Relaxed structures from a DFT study of interstitial H near the interface of Al2O3 on 4H-SiC(0001)

They can include metastable forms and reference structures, such as a clean host or a free molecule. Learned potentials proposed many of the starting structures, and made any amorphous part.

A periodic cell (Al50C75H5O81Si75, charge -1), relaxed in r2SCAN:
286
Lattice="11.0974 0 0 -0.4268 11.0892 0 0.2194 0.2714 24.2736" pbc="T T T"
C 8.183 0.767 0.124
C 10.333 3.045 0.224
C 7.328 3.712 0.234
C 4.29 4.405 0.174
C 6.495 6.625 0.236
C 0.441 8.179 0.191
C 5.588 9.604 0.181
C 0.059 0.059 0.293
C 5.18 1.49 0.313
C 3.433 7.479 0.273
C 8.678 8.883 0.257
C 2.59 10.445 0.277
C 2.218 2.303 0.371
C 1.296 5.203 0.366
C 9.465 5.951 0.422
Si 6.489 0.239 0.801
Si 8.616 2.488 0.799
Si 5.616 3.242 0.842
Si 4.747 6.159 0.76
Si 6.894 8.373 0.789
Si 0.464 1.809 0.881
Si 7.739 5.42 0.906
Si 1.704 6.987 0.855
Si 3.925 9.179 0.892
Si 0.876 9.867 0.875
Si 9.002 10.653 0.853
Si 3.495 1.043 0.975
Si 2.643 4.026 0.991
Si 10.709 4.711 1.042
Si 9.919 7.673 0.975
C 6.473 0.28 2.721
C 8.607 2.5 2.728
C 5.607 3.251 2.748
C 4.738 6.207 2.7
C 6.909 8.422 2.709
C 3.476 1.039 2.819
C 0.496 1.784 2.775
C 2.621 4.006 2.838
C 7.739 5.452 2.789
C 1.751 6.948 2.765
C 9.886 7.688 2.832
C 3.892 9.185 2.767
C 0.917 9.906 2.768
C 9.026 10.648 2.752
C 10.722 4.722 2.875
Si 1.76 0.54 3.411
Si 9.875 1.284 3.391
Si 6.897 2.012 3.361
Si 3.916 2.772 3.427
Si 9.002 4.217 3.429
Si 6.022 4.98 3.382
Si 3.049 5.743 3.405
Si 8.165 7.189 3.399
Si 5.188 7.931 3.35
Si 2.188 8.674 3.402
Si 10.303 9.423 3.41
Si 7.319 10.146 3.372
Si 4.347 10.893 3.404
Si 0.914 3.494 3.453
Si 0.063 6.461 3.452
C 1.763 0.549 5.299
C 9.876 1.294 5.289
C 6.887 2.025 5.268
C 3.905 2.772 5.308
C 0.915 3.503 5.327
C 9.012 4.239 5.312
C 6.024 4.992 5.278
C 3.047 5.736 5.298
C 0.061 6.465 5.327
C 8.162 7.205 5.289
C 5.18 7.944 5.26
C 2.191 8.681 5.295
C 10.303 9.431 5.297
C 7.314 10.156 5.27
C 4.33 10.9 5.29
Si 6.464 0.301 5.904
Si 3.473 1.043 5.919
Si 0.484 1.778 5.933
Si 8.586 2.517 5.92
Si 5.617 3.267 5.91
Si 2.624 4.008 5.93
Si 10.723 4.737 5.94
Si 7.733 5.483 5.915
Si 4.754 6.228 5.915
Si 1.768 6.96 5.937
Si 9.87 7.705 5.921
Si 6.882 8.437 5.909
Si 3.901 9.175 5.915
Si 0.913 9.913 5.927
Si 9.017 10.658 5.913
C 6.452 0.306 7.784
C 3.47 1.054 7.799
C 0.487 1.785 7.814
C 8.582 2.527 7.804
C 5.619 3.281 7.793
C 2.621 4.012 7.811
C 10.723 4.744 7.819
C 7.742 5.498 7.793
C 4.754 6.236 7.8
C 1.765 6.96 7.817
C 9.869 7.716 7.795
C 6.877 8.445 7.793
C 3.893 9.187 7.807
C 0.914 9.914 7.809
C 9.013 10.668 7.793
Si 8.147 0.8 8.428
Si 5.183 1.552 8.411
Si 2.198 2.288 8.442
Si 10.29 3.013 8.437
Si 7.324 3.79 8.441
Si 4.332 4.511 8.427
Si 9.445 5.998 8.439
Si 6.465 6.72 8.446
Si 3.471 7.463 8.449
Si 0.477 8.188 8.445
Si 8.582 8.943 8.432
Si 5.603 9.673 8.445
Si 10.728 11.143 8.433
Si 1.335 5.237 8.453
Si 2.614 10.427 8.452
C 8.123 0.803 10.315
C 5.183 1.577 10.276
C 2.2 2.306 10.349
C 10.276 3.008 10.32
C 7.336 3.82 10.346
C 4.33 4.513 10.313
C 9.459 6.022 10.307
C 6.469 6.722 10.328
C 3.459 7.467 10.343
C 0.48 8.182 10.331
C 8.573 8.958 10.306
C 5.591 9.675 10.337
C 10.727 11.136 10.314
C 1.331 5.23 10.351
C 2.609 10.452 10.358
Si 0.479 1.781 10.904
Si 8.554 2.522 10.896
Si 5.634 3.298 10.884
Si 2.626 4.033 10.94
Si 10.695 4.754 10.94
Si 4.766 6.242 10.94
Si 3.886 9.191 10.949
Si 8.993 10.677 10.903
Si 6.409 0.316 10.958
Si 3.497 1.106 10.957
Si 7.79 5.564 11.028
Si 1.752 6.948 10.96
Si 9.854 7.744 10.962
Si 6.872 8.445 10.985
Si 0.901 9.897 10.954
H 0.51 1.735 12.379
H 4.742 6.213 12.427
O 8.421 2.45 12.548
O 5.644 3.282 12.542
O 10.595 4.724 12.524
O 9.047 10.768 12.534
O 6.173 0.361 12.576
O 3.664 1.238 12.633
O 2.771 4.067 12.612
O 1.814 6.906 12.616
O 9.72 7.925 12.61
O 6.897 8.311 12.581
O 3.793 9.3 12.586
O 0.841 9.68 12.586
O 8.004 5.736 12.657
Al 4.216 10.883 13.4
Al 4.087 3.064 13.539
Al 8.086 7.463 13.568
Al 9.544 1.113 13.729
Al 9.383 4.218 13.692
Al 1.919 8.475 13.728
Al 10.128 9.468 13.695
Al 6.912 2.472 13.777
Al 2.496 5.46 13.96
O 10.309 2.688 14.127
O 10.456 11.169 14.387
O 2.61 10.235 14.49
O 7.963 1.1 14.607
O 7.768 3.855 14.574
O 8.655 8.942 14.616
O 5.237 2.269 14.667
O 3.924 4.507 14.687
O 2.732 7.074 14.771
O 0.389 8.74 14.768
O 2 1.748 14.898
Al 1.058 11.149 14.874
O 1.211 4.583 14.96
Al 0.673 2.852 15.077
O 9.756 5.338 15.071
O 5.018 10.929 15.106
O 7.575 6.859 15.247
H 4.662 8.569 15.39
Al 7.109 0.181 15.786
Al 7.887 5.182 15.756
Al 3.729 9.74 15.883
Al 0.129 5.54 16.02
Al 4.794 1.378 16.143
Al 8.101 8.404 16.231
Al 4.409 4.391 16.388
O 10.917 2.392 16.638
Al 2.83 7.148 16.559
Al 0.36 8.639 16.592
O 0.555 10.699 16.603
O 6.225 4.415 16.749
O 0.937 6.927 16.711
O 2.311 8.942 16.75
O 6.42 1.425 16.923
O 7.308 10.033 16.87
O 3.421 11.189 16.997
O 4.086 2.754 17.094
O 3.074 5.333 17.146
O 9.673 8.498 17.146
O 8.843 5.052 17.32
O 4.249 7.502 17.497
Al 0.214 0.948 17.572
Al 6.834 2.988 17.697
O 0.293 4.705 17.665
Al 10.011 3.565 17.767
O 7.275 7.436 17.769
Al 1.93 10.432 17.821
O 8.511 2.634 18.129
O 1.819 1.083 18.396
Al 1.867 5.104 18.407
Al 8.621 6.449 18.38
Al 5.625 7.675 18.413
Al 3.302 2.058 18.501
O 9.631 11.213 18.537
O 0.59 9.051 18.602
Al 7.122 10.295 18.677
O 5.58 9.452 18.938
Al 9.904 9.046 18.955
O 10.639 2.583 19.234
O 2.4 3.499 19.191
O 2.71 9.961 19.317
Al 9.144 1.45 19.407
O 6.173 3.435 19.383
O 9.819 7.22 19.414
O 4.606 1.152 19.474
O 7.369 0.789 19.58
O 8.204 9.296 19.613
O 1.71 6.389 19.684
O 5.46 6.394 19.731
Al 4.316 10.431 19.659
O 8.185 5.441 19.794
Al 1.834 8.373 19.783
Al 6.53 5.045 20.038
Al 1.044 2.774 20.084
Al 5.948 1.991 20.435
O 3.414 8.101 20.618
Al 9.46 6.254 20.921
O 1.535 1.318 21.047
O 10.221 9.667 20.966
O 9.636 1.134 21.205
O 0.713 4.12 21.182
Al 4.43 6.867 21.152
Al 1.521 5.769 21.413
Al 8.525 9.161 21.4
O 4.517 10.311 21.439
O 1.384 9.055 21.488
Al 10.746 11.32 21.486
O 4.455 2.515 21.616
O 3.425 5.433 21.637
O 11.037 6.81 21.73
O 8.3 7.366 21.704
O 7.23 2.311 21.804
O 6.505 5.096 21.861
O 5.745 7.871 21.927
O 9.286 4.649 22.036
Al 3.033 9.299 22.023
O 7.287 10.34 21.977
Al 3.013 1.407 22.106
Al 8.282 0.918 22.38
Al 0.007 8.503 22.493
Al 5.766 9.595 22.489
Al 7.704 3.911 22.552
Al 3.959 4.019 22.616
Al 6.917 6.761 22.585
Al 10.878 4.144 22.724
O 2.758 10.929 23.031
O 0.384 0.335 23.145
O 3.506 7.995 23.116
O 9.37 9.119 23.119
O 2.619 2.781 23.17
O 1.232 5.222 23.216
H 5.377 1.756 23.493
H 9.738 6.262 23.608

A periodic cell (Al50C75H5O81Si75, charge -1), relaxed in r2SCAN:
286
Lattice="11.0974 0 0 -0.4268 11.0892 0 0.2194 0.2714 24.2736" pbc="T T T"
C 8.188 0.76 0.144
C 10.342 3.08 0.222
C 7.318 3.705 0.239
C 4.287 4.413 0.164
C 6.497 6.632 0.194
C 0.464 8.189 0.169
C 5.607 9.583 0.237
C 0.04 0.092 0.304
C 5.186 1.47 0.301
C 3.476 7.496 0.291
C 8.687 8.883 0.281
C 2.648 10.324 0.255
C 2.229 2.29 0.352
C 1.311 5.223 0.4
C 9.472 5.954 0.434
Si 6.499 0.225 0.804
Si 8.624 2.486 0.79
Si 5.604 3.222 0.828
Si 4.757 6.163 0.754
Si 6.905 8.371 0.807
Si 0.932 9.893 0.829
Si 3.485 0.939 0.873
Si 0.469 1.826 0.875
Si 7.738 5.419 0.887
Si 1.738 7.001 0.854
Si 9.011 10.655 0.888
Si 2.65 4.01 0.991
Si 9.938 7.678 0.972
Si 3.931 9.184 0.963
Si 10.72 4.719 1.062
C 6.476 0.265 2.742
C 8.614 2.49 2.738
C 5.608 3.232 2.75
C 4.754 6.19 2.713
C 6.92 8.397 2.74
C 3.479 1.015 2.781
C 0.501 1.78 2.785
C 2.629 3.992 2.847
C 7.742 5.441 2.79
C 1.771 6.948 2.778
C 9.902 7.676 2.842
C 3.92 9.159 2.838
C 0.907 9.899 2.764
C 9.018 10.63 2.79
C 10.731 4.717 2.898
Si 1.771 0.526 3.395
Si 9.881 1.27 3.396
Si 6.901 1.994 3.361
Si 3.917 2.737 3.408
Si 9.007 4.205 3.43
Si 6.028 4.958 3.382
Si 3.063 5.729 3.407
Si 8.178 7.171 3.406
Si 5.202 7.909 3.379
Si 2.197 8.675 3.409
Si 10.312 9.413 3.416
Si 7.317 10.127 3.39
Si 4.347 10.883 3.41
Si 0.923 3.481 3.459
Si 0.08 6.454 3.457
C 1.773 0.527 5.306
C 9.882 1.272 5.309
C 6.895 2 5.285
C 3.913 2.743 5.313
C 0.926 3.481 5.344
C 9.019 4.216 5.329
C 6.035 4.963 5.298
C 3.061 5.713 5.317
C 0.075 6.444 5.344
C 8.177 7.177 5.314
C 5.196 7.911 5.301
C 2.197 8.662 5.317
C 10.311 9.409 5.318
C 7.317 10.129 5.304
C 4.337 10.882 5.314
Si 6.469 0.276 5.92
Si 3.48 1.02 5.926
Si 0.495 1.753 5.936
Si 8.591 2.492 5.928
Si 5.623 3.237 5.918
Si 2.638 3.98 5.934
Si 10.735 4.714 5.944
Si 7.741 5.455 5.93
Si 4.769 6.197 5.935
Si 1.781 6.938 5.944
Si 9.884 7.681 5.931
Si 6.895 8.406 5.93
Si 3.912 9.151 5.922
Si 0.921 9.893 5.933
Si 9.025 10.634 5.923
C 6.461 0.271 7.819
C 3.479 1.022 7.823
C 0.496 1.752 7.831
C 8.585 2.493 7.828
C 5.626 3.243 7.821
C 2.636 3.977 7.832
C 10.735 4.711 7.835
C 7.751 5.46 7.829
C 4.771 6.197 7.842
C 1.78 6.927 7.837
C 9.885 7.683 7.819
C 6.894 8.408 7.835
C 3.907 9.15 7.832
C 0.924 9.886 7.83
C 9.024 10.636 7.822
Si 5.191 1.517 8.437
Si 10.297 2.976 8.441
Si 8.604 8.91 8.448
Si 10.738 11.112 8.45
Si 8.156 0.764 8.45
Si 2.205 2.253 8.456
Si 7.326 3.747 8.467
Si 4.344 4.468 8.456
Si 1.35 5.201 8.459
Si 9.461 5.962 8.45
Si 6.481 6.682 8.478
Si 3.483 7.425 8.466
Si 0.496 8.157 8.455
Si 5.613 9.636 8.463
Si 2.628 10.391 8.459
C 5.189 1.529 10.319
C 10.277 2.961 10.325
C 9.479 5.978 10.328
C 8.602 8.915 10.343
C 10.736 11.1 10.348
C 8.13 0.756 10.354
C 2.206 2.259 10.377
C 7.332 3.769 10.398
C 4.344 4.464 10.361
C 1.347 5.186 10.365
C 6.494 6.678 10.405
C 3.473 7.418 10.371
C 0.504 8.146 10.353
C 5.605 9.62 10.385
C 2.627 10.402 10.371
Si 0.479 1.749 10.923
Si 8.564 2.475 10.924
Si 10.717 4.697 10.938
Si 9.009 10.642 10.941
Si 6.412 0.27 10.991
Si 3.498 1.045 10.972
Si 5.629 3.241 10.958
Si 2.633 3.985 10.964
Si 7.825 5.497 11.044
Si 4.768 6.192 10.978
Si 1.764 6.899 10.977
Si 9.892 7.695 10.978
Si 6.912 8.402 10.961
Si 3.885 9.139 10.977
Si 0.921 9.866 10.964
H 0.468 1.724 12.405
O 10.627 4.622 12.518
H 4.735 6.173 12.471
O 6.183 0.255 12.62
O 3.636 1.137 12.648
O 8.425 2.4 12.59
O 5.601 3.174 12.636
O 2.76 4.013 12.645
O 1.827 6.86 12.642
O 9.819 7.858 12.635
O 7.009 8.251 12.647
O 3.765 9.225 12.63
O 0.889 9.688 12.608
O 9.023 10.705 12.59
O 8.092 5.61 12.689
H 7.099 9.091 13.122
Al 4.234 10.813 13.504
Al 3.947 2.877 13.605
Al 9.33 4.276 13.668
Al 2.006 8.502 13.698
Al 10.172 9.456 13.722
Al 9.536 1.134 13.775
Al 6.898 2.407 13.808
Al 8.544 7.094 13.83
Al 2.515 5.453 13.939
O 10.247 2.75 14.231
O 10.479 11.187 14.392
O 7.927 1.058 14.645
O 7.725 3.849 14.62
O 2.711 10.186 14.587
O 5.098 1.948 14.673
O 2.873 7.117 14.728
O 8.747 8.778 14.662
O 2.031 1.774 14.824
O 3.868 4.388 14.761
O 9.761 5.752 14.752
O 0.464 8.775 14.784
O 1.18 4.641 14.945
Al 1.109 11.125 14.865
Al 0.687 2.887 15.082
O 5.18 10.414 15.108
O 7.442 6.809 15.29
Al 7.53 5.134 15.837
Al 6.642 11.208 15.832
Al 0.042 5.669 15.896
Al 3.85 9.634 16.087
Al 4.659 1.433 16.3
Al 8.054 8.386 16.309
Al 4.319 4.408 16.467
Al 2.872 7.226 16.494
O 1 6.941 16.641
Al 0.379 8.666 16.629
O 0.597 10.704 16.585
O 11.007 2.453 16.66
O 6.122 4.349 16.759
O 4.548 8.053 16.815
O 2.321 8.93 16.841
O 6.314 1.375 16.906
O 7.37 10.047 16.918
O 3.451 11.135 17.001
O 8.79 5.118 17.143
O 3.978 2.803 17.205
O 3.202 5.589 17.248
O 9.685 8.455 17.152
Al 0.241 0.964 17.521
O 0.188 4.824 17.527
Al 6.791 2.887 17.726
Al 9.932 3.629 17.683
O 7.199 7.502 17.805
O 8.479 2.616 17.916
Al 1.928 10.479 17.875
Al 1.735 5.306 18.316
Al 8.542 6.444 18.346
O 1.831 1.111 18.351
Al 5.398 7.83 18.409
O 10.062 0.286 18.47
O 0.601 9.039 18.581
Al 3.177 2.188 18.679
Al 7.176 10.343 18.742
Al 9.955 8.914 18.982
O 5.582 9.605 18.982
O 2.215 3.681 19.085
O 10.401 2.9 19.274
Al 9.155 1.522 19.405
O 6.157 3.393 19.354
O 9.783 7.151 19.384
O 2.616 10.051 19.416
O 7.375 0.877 19.534
O 5.495 6.274 19.497
O 4.526 1.172 19.551
O 1.606 6.497 19.629
O 3.759 7.921 19.603
O 8.197 5.351 19.709
Al 1.978 8.358 19.719
O 8.345 9.396 19.655
Al 4.234 10.421 19.831
Al 6.542 4.997 19.997
Al 0.8 3.184 20.058
Al 5.912 2.014 20.477
Al 4.411 6.893 20.843
O 1.284 1.8 20.938
Al 9.384 6.211 20.914
O 9.651 1.027 21.131
O 10.445 9.614 21.089
O 0.609 4.471 21.167
Al 0.315 0.302 21.535
O 4.355 2.676 21.52
Al 1.461 6.097 21.451
O 1.744 8.362 21.548
Al 8.578 9.195 21.464
O 3.387 5.607 21.584
O 8.221 7.377 21.621
O 4.342 10.27 21.61
O 7.209 2.274 21.813
O 6.486 5.07 21.805
O 10.857 6.814 21.783
O 5.666 7.814 21.751
Al 2.805 1.595 21.867
O 9.215 4.652 22.047
O 7.214 10.281 21.988
O 1.788 11.02 21.962
Al 8.345 0.855 22.375
Al 0.039 8.462 22.449
Al 6.842 6.759 22.513
Al 5.64 9.482 22.549
Al 7.663 3.884 22.56
Al 3.882 4.146 22.583
Al 2.792 9.694 22.593
Al 10.856 4.304 22.742
O 9.352 9.059 23.146
O 11.032 0.513 23.196
O 2.587 2.826 23.152
O 1.256 5.33 23.238
O 3.701 8.22 23.174
H 5.398 1.73 23.479
H 9.737 6.287 23.62

A periodic cell (Al50C75H5O81Si75, net moment 1 μB), relaxed in r2SCAN:
286
Lattice="11.0974 0 0 -0.4268 11.0892 0 0.2194 0.2714 24.2736" pbc="T T T"
C 8.173 0.789 0.139
C 10.334 3.106 0.239
C 7.312 3.737 0.239
C 4.282 4.452 0.168
C 6.486 6.664 0.191
C 0.46 8.226 0.156
C 5.599 9.618 0.235
C 0.031 0.13 0.308
C 5.175 1.514 0.311
C 3.469 7.545 0.305
C 8.681 8.914 0.276
C 2.217 2.346 0.356
C 1.3 5.264 0.395
C 9.464 5.987 0.431
C 2.636 10.406 0.53
Si 6.486 0.261 0.812
Si 8.613 2.517 0.797
Si 5.6 3.267 0.839
Si 4.752 6.196 0.757
Si 6.901 8.402 0.805
Si 0.882 9.923 0.849
Si 0.463 1.863 0.89
Si 7.731 5.452 0.888
Si 1.725 7.041 0.852
Si 8.996 10.687 0.887
Si 3.487 1.056 0.95
Si 2.642 4.061 0.996
Si 9.928 7.709 0.971
Si 3.958 9.203 0.998
Si 10.711 4.755 1.066
C 6.464 0.305 2.744
C 8.602 2.525 2.739
C 4.741 6.231 2.712
C 6.91 8.433 2.736
C 3.471 1.077 2.829
C 0.492 1.818 2.793
C 5.598 3.274 2.756
C 7.732 5.478 2.787
C 1.76 6.989 2.772
C 9.893 7.713 2.838
C 0.892 9.936 2.779
C 9.008 10.668 2.786
C 2.618 4.036 2.851
C 10.72 4.754 2.899
C 3.913 9.2 2.86
Si 1.755 0.568 3.414
Si 9.869 1.308 3.401
Si 6.89 2.035 3.368
Si 3.909 2.797 3.437
Si 8.996 4.242 3.432
Si 6.018 5 3.386
Si 3.05 5.771 3.411
Si 8.169 7.206 3.406
Si 5.197 7.943 3.39
Si 2.183 8.71 3.419
Si 10.293 9.448 3.425
Si 7.307 10.165 3.39
Si 4.34 10.927 3.429
Si 0.912 3.522 3.467
Si 0.069 6.491 3.459
C 1.757 0.563 5.315
C 9.867 1.31 5.31
C 6.88 2.041 5.287
C 3.899 2.789 5.33
C 0.911 3.519 5.349
C 9.005 4.254 5.329
C 6.02 5.003 5.297
C 3.043 5.753 5.317
C 0.06 6.481 5.344
C 8.163 7.214 5.31
C 5.181 7.948 5.301
C 2.181 8.697 5.32
C 10.294 9.444 5.32
C 7.303 10.168 5.298
C 4.323 10.921 5.321
Si 6.456 0.317 5.919
Si 3.465 1.059 5.934
Si 0.479 1.791 5.942
Si 8.577 2.532 5.933
Si 5.611 3.279 5.927
Si 2.619 4.023 5.946
Si 10.719 4.751 5.949
Si 7.726 5.492 5.93
Si 4.75 6.233 5.935
Si 9.868 7.716 5.933
Si 6.881 8.446 5.924
Si 3.895 9.187 5.923
Si 0.904 9.928 5.938
Si 9.009 10.672 5.924
Si 1.763 6.974 5.952
C 6.446 0.313 7.811
C 3.462 1.057 7.824
C 0.479 1.788 7.834
C 8.569 2.533 7.832
C 5.61 3.282 7.825
C 2.615 4.016 7.84
C 10.714 4.748 7.839
C 7.73 5.499 7.826
C 4.745 6.232 7.834
C 1.757 6.96 7.844
C 9.864 7.716 7.818
C 6.874 8.449 7.821
C 3.886 9.185 7.827
C 0.905 9.917 7.83
C 9.007 10.673 7.819
Si 8.141 0.803 8.445
Si 5.174 1.554 8.434
Si 10.282 3.013 8.447
Si 8.583 8.946 8.436
Si 5.59 9.68 8.444
Si 10.723 11.145 8.448
Si 2.189 2.288 8.456
Si 7.309 3.788 8.474
Si 4.325 4.505 8.459
Si 1.325 5.234 8.474
Si 9.436 5.997 8.454
Si 6.452 6.724 8.456
Si 3.461 7.461 8.464
Si 0.473 8.189 8.46
Si 2.606 10.424 8.458
C 8.116 0.794 10.345
C 5.171 1.562 10.312
C 10.266 2.995 10.332
C 9.443 6.011 10.332
C 8.574 8.949 10.33
C 10.723 11.126 10.342
C 2.194 2.288 10.37
C 7.314 3.812 10.409
C 4.324 4.499 10.364
C 1.314 5.211 10.389
C 6.45 6.731 10.366
C 3.445 7.455 10.368
C 0.473 8.173 10.361
C 5.576 9.673 10.359
C 2.603 10.429 10.366
Si 0.472 1.775 10.92
Si 8.556 2.512 10.921
Si 6.867 8.454 10.892
Si 8.997 10.674 10.924
Si 6.4 0.313 10.973
Si 3.479 1.068 10.96
Si 5.612 3.272 10.958
Si 2.615 4.009 10.967
Si 10.67 4.731 10.962
Si 7.77 5.566 11.043
Si 4.741 6.232 10.967
Si 1.739 6.927 10.981
Si 9.857 7.722 10.973
Si 3.866 9.177 10.97
Si 0.903 9.889 10.972
H 0.495 1.732 12.396
O 10.501 4.67 12.543
H 4.726 6.218 12.461
O 6.205 0.295 12.615
O 3.62 1.141 12.634
O 8.45 2.41 12.585
O 5.593 3.158 12.632
O 2.762 4.008 12.647
O 1.814 6.876 12.641
O 9.729 7.893 12.634
O 6.904 8.396 12.624
O 3.792 9.266 12.62
O 0.888 9.682 12.617
O 9.031 10.711 12.567
O 7.898 5.826 12.662
H 6.819 9.279 13.025
Al 4.239 10.853 13.517
Al 3.964 2.853 13.593
Al 8.185 7.362 13.634
Al 9.383 4.051 13.737
Al 2.001 8.466 13.699
Al 10.17 9.417 13.728
Al 9.561 1.031 13.778
Al 6.902 2.333 13.76
Al 2.558 5.407 13.952
O 10.344 2.593 14.184
O 10.494 11.106 14.41
O 7.948 1.007 14.621
O 5.076 1.838 14.633
O 7.73 3.765 14.565
O 8.652 8.887 14.626
O 2.721 10.137 14.601
O 2.891 7.07 14.721
O 3.917 4.347 14.752
O 0.459 8.709 14.778
O 2.063 1.7 14.856
O 1.245 4.563 14.95
Al 1.122 11.067 14.867
Al 0.731 2.813 15.097
O 9.732 5.249 15.058
O 5.208 10.366 15.097
O 7.577 6.81 15.268
Al 7.846 5.112 15.751
Al 6.668 11.172 15.821
Al 0.119 5.521 15.965
Al 3.873 9.581 16.067
Al 4.683 1.389 16.293
Al 8.094 8.383 16.292
Al 4.421 4.385 16.445
Al 2.891 7.163 16.487
O 1.013 6.878 16.627
Al 0.401 8.605 16.617
O 0.625 10.653 16.593
O 11.015 2.403 16.666
O 6.216 4.332 16.702
O 4.573 7.992 16.76
O 6.346 1.36 16.878
O 2.346 8.87 16.858
O 7.405 10.038 16.927
O 3.498 11.076 17.021
O 9.71 8.459 17.123
O 4.022 2.777 17.187
O 8.779 5.049 17.313
O 3.246 5.529 17.251
Al 0.272 0.918 17.526
O 0.268 4.734 17.595
Al 6.845 2.9 17.659
Al 9.965 3.587 17.724
O 7.222 7.499 17.788
O 8.519 2.534 17.922
Al 1.952 10.435 17.874
O 1.871 1.079 18.339
Al 5.424 7.777 18.34
Al 1.816 5.208 18.354
Al 8.522 6.432 18.396
O 10.132 0.209 18.524
O 0.614 8.988 18.574
Al 3.228 2.148 18.654
Al 7.167 10.297 18.73
Al 9.948 8.941 18.94
O 5.579 9.549 18.911
O 2.276 3.604 19.151
O 10.44 2.812 19.297
O 6.206 3.361 19.32
Al 9.146 1.469 19.379
O 5.522 6.222 19.445
O 9.766 7.182 19.398
O 2.623 10.015 19.445
O 7.37 0.821 19.541
O 4.556 1.151 19.533
O 3.748 7.837 19.517
O 1.611 6.421 19.634
Al 1.978 8.279 19.638
O 8.344 9.388 19.669
Al 4.27 10.416 19.735
O 8.2 5.37 19.788
Al 6.556 4.953 19.991
Al 0.844 3.07 20.088
Al 5.937 1.993 20.442
Al 4.429 6.827 20.755
Al 9.382 6.231 20.933
O 1.312 1.635 20.954
O 9.575 1.03 21.146
O 10.464 9.648 21.108
O 0.64 4.367 21.197
Al 1.458 6.015 21.439
Al 11.223 0.335 21.523
O 4.364 2.679 21.515
O 1.751 8.358 21.471
Al 8.562 9.184 21.47
O 4.414 10.158 21.487
O 3.39 5.603 21.574
O 8.215 7.381 21.662
O 5.624 7.747 21.741
O 7.184 2.27 21.814
O 6.461 5.041 21.805
O 10.882 6.814 21.767
Al 2.844 1.616 21.923
O 7.194 10.254 22.002
O 9.221 4.656 22.066
Al 2.861 9.545 22.256
O 2.096 11.07 22.327
Al 8.26 0.847 22.383
Al 0.037 8.471 22.448
Al 6.823 6.729 22.513
Al 7.663 3.881 22.561
Al 3.915 4.159 22.581
Al 5.633 9.427 22.553
Al 10.852 4.287 22.759
O 9.357 9.099 23.142
O 11.11 0.551 23.194
O 2.592 2.882 23.158
O 1.242 5.348 23.238
O 3.737 8.35 23.212
H 5.363 1.776 23.489
H 9.731 6.308 23.617
